Relaxed structures: Cu2TeBr6

A uniaxial stress strained Cu2TeBr6 along [1-100]. Positive strain is tensile. Indices refer to the conventional cell of the ordered crystal (R-3). The atoms and the rest of the lattice relaxed, so that the only stress is the imposed one.

Cu2TeBr6 (R-3), relaxed in optPBE-vdW (VASP):
{"group": "R-3", "cell": {"a": 6.909, "c": 19.561}, "sites": [["Br", "18f", 0.0042, 0.347, 0.25], ["Cu", "6c", 0, 0, 0.2572], ["Te", "3a", 0, 0, 0]]}

Cu2TeBr6 (R-3), relaxed in rev-vdW-DF2 (CP2K):
{"group": "R-3", "cell": {"a": 6.848, "c": 18.976}, "sites": [["Br", "18f", 0.005, 0.3203, 0.5815], ["Cu", "6c", 0, 0, 0.2562], ["Te", "3a", 0, 0, 0]]}

Cu2TeBr6 (R-3), -2.4% uniaxial strain along [1-100], relaxed in rVV10 (our DFT code):
{"group": "P-1", "cell": {"a": 6.733, "b": 6.741, "c": 7.459, "alpha": 63.9, "beta": 63.26, "gamma": 61.71}, "sites": [["Br", "2i", 0.111, 0.4107, 0.7411], ["Br", "2i", 0.2585, 0.898, 0.2559], ["Br", "2i", 0.4083, 0.7366, 0.7456], ["Cu", "2i", 0.2475, 0.264, 0.2389], ["Te", "1a", 0, 0, 0]]}

Cu2TeBr6 (R-3), -2.4% uniaxial strain along [1-100], relaxed in r2SCAN+D3(BJ) (our DFT code):
{"group": "P-1", "cell": {"a": 6.665, "b": 6.673, "c": 7.435, "alpha": 63.98, "beta": 63.43, "gamma": 61.68}, "sites": [["Br", "2i", 0.1044, 0.4084, 0.7454], ["Br", "2i", 0.2537, 0.9044, 0.2519], ["Br", "2i", 0.4056, 0.7414, 0.7505], ["Cu", "2i", 0.2506, 0.2665, 0.2304], ["Te", "1a", 0, 0, 0]]}

Cu2TeBr6 (R-3), -2.4% uniaxial strain along [1-100], relaxed in optPBE-vdW (VASP):
{"group": "P-1", "cell": {"a": 6.798, "b": 6.806, "c": 7.634, "alpha": 90.75, "beta": 116.44, "gamma": 118.33}, "sites": [["Br", "2i", 0.1494, 0.4068, 0.2529], ["Br", "2i", 0.1555, 0.2575, 0.7514], ["Br", "2i", 0.4976, 0.906, 0.7502], ["Cu", "2i", 0.4809, 0.7328, 0.2297], ["Te", "1a", 0, 0, 0]]}

Cu2TeBr6 (R-3), -2.4% uniaxial strain along [1-100], relaxed in rev-vdW-DF2 (CP2K):
{"group": "P-1", "cell": {"a": 6.741, "b": 6.743, "c": 7.45, "alpha": 63.8, "beta": 63.23, "gamma": 61.65}, "sites": [["Br", "2i", 0.1084, 0.4134, 0.7415], ["Br", "2i", 0.2598, 0.8983, 0.2558], ["Br", "2i", 0.4096, 0.7361, 0.7452], ["Cu", "2i", 0.25, 0.2631, 0.2367], ["Te", "1a", 0, 0, 0]]}

Cu2TeBr6 (R-3), -1.2% uniaxial strain along [1-100], relaxed in rVV10 (our DFT code):
{"group": "P-1", "cell": {"a": 6.787, "b": 6.79, "c": 7.463, "alpha": 63.31, "beta": 62.98, "gamma": 60.84}, "sites": [["Br", "2i", 0.108, 0.4112, 0.7426], ["Br", "2i", 0.2595, 0.8965, 0.2559], ["Br", "2i", 0.4098, 0.7379, 0.7446], ["Cu", "2i", 0.251, 0.2591, 0.2381], ["Te", "1a", 0, 0, 0]]}

Cu2TeBr6 (R-3), -1.2% uniaxial strain along [1-100], relaxed in r2SCAN+D3(BJ) (our DFT code):
{"group": "P-1", "cell": {"a": 6.721, "b": 6.722, "c": 7.44, "alpha": 63.46, "beta": 63.17, "gamma": 60.83}, "sites": [["Br", "2i", 0.1012, 0.4087, 0.747], ["Br", "2i", 0.2545, 0.9033, 0.2516], ["Br", "2i", 0.4072, 0.7428, 0.7495], ["Cu", "2i", 0.254, 0.2618, 0.2297], ["Te", "1a", 0, 0, 0]]}

Cu2TeBr6 (R-3), -1.2% uniaxial strain along [1-100], relaxed in optPBE-vdW (VASP):
{"group": "P-1", "cell": {"a": 6.854, "b": 6.855, "c": 7.634, "alpha": 63.6, "beta": 63.35, "gamma": 60.8}, "sites": [["Br", "2i", 0.1, 0.4073, 0.7485], ["Br", "2i", 0.2537, 0.9042, 0.2499], ["Br", "2i", 0.4054, 0.744, 0.7506], ["Cu", "2i", 0.2547, 0.2618, 0.229], ["Te", "1a", 0, 0, 0]]}

Cu2TeBr6 (R-3), -1.2% uniaxial strain along [1-100], relaxed in rev-vdW-DF2 (CP2K):
{"group": "P-1", "cell": {"a": 6.794, "b": 6.795, "c": 7.453, "alpha": 63.18, "beta": 62.95, "gamma": 60.8}, "sites": [["Br", "2i", 0.1053, 0.4139, 0.7431], ["Br", "2i", 0.2608, 0.897, 0.2557], ["Br", "2i", 0.4114, 0.7375, 0.7448], ["Cu", "2i", 0.2543, 0.2593, 0.2325], ["Te", "1a", 0, 0, 0]]}

Cu2TeBr6 (R-3), +1.2% uniaxial strain along [1-100], relaxed in rVV10 (our DFT code) (doubtful: two programs disagree under rVV10):
{"group": "P-1", "cell": {"a": 6.809, "b": 6.895, "c": 7.435, "alpha": 90.64, "beta": 116.92, "gamma": 119.58}, "sites": [["Br", "2i", 0.1494, 0.411, 0.2562], ["Br", "2i", 0.1571, 0.2588, 0.7454], ["Br", "2i", 0.4849, 0.8981, 0.7432], ["Cu", "2i", 0.4854, 0.7428, 0.2363], ["Te", "1a", 0, 0, 0]]}

Cu2TeBr6 (R-3), +1.2% uniaxial strain along [1-100], relaxed in r2SCAN+D3(BJ) (our DFT code) (doubtful: two programs disagree under rVV10):
{"group": "P-1", "cell": {"a": 6.744, "b": 6.827, "c": 7.42, "alpha": 90.64, "beta": 116.74, "gamma": 119.58}, "sites": [["Br", "2i", 0.152, 0.4084, 0.2514], ["Br", "2i", 0.1592, 0.2536, 0.7502], ["Br", "2i", 0.4946, 0.905, 0.7476], ["Cu", "2i", 0.4803, 0.7402, 0.2282], ["Te", "1a", 0, 0, 0]]}

Cu2TeBr6 (R-3), +1.2% uniaxial strain along [1-100], relaxed in optPBE-vdW (VASP):
{"group": "P-1", "cell": {"a": 6.879, "b": 6.963, "c": 7.621, "alpha": 90.63, "beta": 116.59, "gamma": 119.58}, "sites": [["Br", "2i", 0.1521, 0.407, 0.2501], ["Br", "2i", 0.1584, 0.2524, 0.7515], ["Br", "2i", 0.4971, 0.9062, 0.7495], ["Cu", "2i", 0.4802, 0.7397, 0.2273], ["Te", "1a", 0, 0, 0]]}

Cu2TeBr6 (R-3), +1.2% uniaxial strain along [1-100], relaxed in rev-vdW-DF2 (CP2K):
{"group": "P-1", "cell": {"a": 6.816, "b": 6.902, "c": 7.431, "alpha": 90.64, "beta": 117.02, "gamma": 119.58}, "sites": [["Br", "2i", 0.1511, 0.4133, 0.2558], ["Br", "2i", 0.1589, 0.2597, 0.7457], ["Br", "2i", 0.4844, 0.8997, 0.7436], ["Cu", "2i", 0.4829, 0.7413, 0.2313], ["Te", "1a", 0, 0, 0]]}

Cu2TeBr6 (R-3), +2.4% uniaxial strain along [1-100], relaxed in rVV10 (our DFT code):
{"group": "P-1", "cell": {"a": 6.776, "b": 6.947, "c": 7.406, "alpha": 91.3, "beta": 116.6, "gamma": 119.14}, "sites": [["Br", "2i", 0.148, 0.4107, 0.2567], ["Br", "2i", 0.1586, 0.2572, 0.7469], ["Br", "2i", 0.4865, 0.9014, 0.7425], ["Cu", "2i", 0.4797, 0.7395, 0.2355], ["Te", "1a", 0, 0, 0]]}

Cu2TeBr6 (R-3), +2.4% uniaxial strain along [1-100], relaxed in r2SCAN+D3(BJ) (our DFT code):
{"group": "P-1", "cell": {"a": 6.714, "b": 6.879, "c": 7.398, "alpha": 91.3, "beta": 116.42, "gamma": 119.16}, "sites": [["Br", "2i", 0.1506, 0.408, 0.2515], ["Br", "2i", 0.1609, 0.2518, 0.7519], ["Br", "2i", 0.4962, 0.9082, 0.7467], ["Cu", "2i", 0.4746, 0.7371, 0.2273], ["Te", "1a", 0, 0, 0]]}

Cu2TeBr6 (R-3), +2.4% uniaxial strain along [1-100], relaxed in optPBE-vdW (VASP):
{"group": "P-1", "cell": {"a": 6.846, "b": 7.017, "c": 7.59, "alpha": 91.33, "beta": 116.19, "gamma": 119.16}, "sites": [["Br", "2i", 0.1501, 0.4065, 0.2505], ["Br", "2i", 0.1606, 0.2504, 0.7532], ["Br", "2i", 0.4991, 0.9094, 0.7488], ["Cu", "2i", 0.4735, 0.7364, 0.2265], ["Te", "1a", 0, 0, 0]]}

Cu2TeBr6 (R-3), +2.4% uniaxial strain along [1-100], relaxed in rev-vdW-DF2 (CP2K):
{"group": "P-1", "cell": {"a": 6.788, "b": 6.958, "c": 7.412, "alpha": 62.49, "beta": 63.21, "gamma": 60.81}, "sites": [["Br", "2i", 0.0985, 0.7424, 0.7468], ["Br", "2i", 0.2628, 0.5862, 0.2558], ["Br", "2i", 0.4172, 0.0977, 0.7428], ["Cu", "2i", 0.2602, 0.26, 0.2312], ["Te", "1a", 0, 0, 0]]}

Cu2TeBr6 (R-3), +2.4% uniaxial strain along [1-100], other dimensions held, relaxed in HSE06+D3 (VASP):
{"group": "P-1", "cell": {"a": 6.852, "b": 6.976, "c": 7.75, "alpha": 63.59, "beta": 63.76, "gamma": 60.58}, "sites": [["Br", "2i", 0.086, 0.3953, 0.7609], ["Br", "2i", 0.2406, 0.9205, 0.2409], ["Br", "2i", 0.3969, 0.7597, 0.7624], ["Cu", "2i", 0.2567, 0.2688, 0.2091], ["Te", "1a", 0, 0, 0]]}

Cu2TeBr6 (R-3), +2.4% uniaxial strain along [1-100], other dimensions held, relaxed in rVV10 (our DFT code):
{"group": "P-1", "cell": {"a": 6.842, "b": 6.965, "c": 7.481, "alpha": 62.61, "beta": 62.79, "gamma": 60.58}, "sites": [["Br", "2i", 0.1032, 0.4102, 0.7455], ["Br", "2i", 0.2561, 0.9033, 0.2564], ["Br", "2i", 0.4109, 0.7438, 0.7475], ["Cu", "2i", 0.2483, 0.2599, 0.2339], ["Te", "1a", 0, 0, 0]]}

Cu2TeBr6 (R-3), +2.4% uniaxial strain along [1-100], other dimensions held, relaxed in r2SCAN+D3(BJ) (our DFT code):
{"group": "P-1", "cell": {"a": 6.774, "b": 6.897, "c": 7.459, "alpha": 62.81, "beta": 62.99, "gamma": 60.58}, "sites": [["Br", "2i", 0.0956, 0.4075, 0.7506], ["Br", "2i", 0.2508, 0.9103, 0.2518], ["Br", "2i", 0.4083, 0.749, 0.7522], ["Cu", "2i", 0.2511, 0.2625, 0.2257], ["Te", "1a", 0, 0, 0]]}

Cu2TeBr6 (R-3), +2.4% uniaxial strain along [1-100], other dimensions held, relaxed in optPBE-vdW (VASP):
{"group": "P-1", "cell": {"a": 6.91, "b": 7.034, "c": 7.658, "alpha": 63.01, "beta": 63.19, "gamma": 60.58}, "sites": [["Br", "2i", 0.0947, 0.4059, 0.7517], ["Br", "2i", 0.2499, 0.9117, 0.2499], ["Br", "2i", 0.4065, 0.7502, 0.7535], ["Cu", "2i", 0.2515, 0.263, 0.2253], ["Te", "1a", 0, 0, 0]]}

Cu2TeBr6 (R-3), +2.4% uniaxial strain along [1-100], other dimensions held, relaxed in rev-vdW-DF2 (CP2K):
{"group": "P-1", "cell": {"a": 6.849, "b": 6.973, "c": 7.472, "alpha": 62.54, "beta": 62.72, "gamma": 60.58}, "sites": [["Br", "2i", 0.1008, 0.413, 0.746], ["Br", "2i", 0.2572, 0.9042, 0.2561], ["Br", "2i", 0.4126, 0.7432, 0.7473], ["Cu", "2i", 0.2506, 0.2598, 0.2307], ["Te", "1a", 0, 0, 0]]}
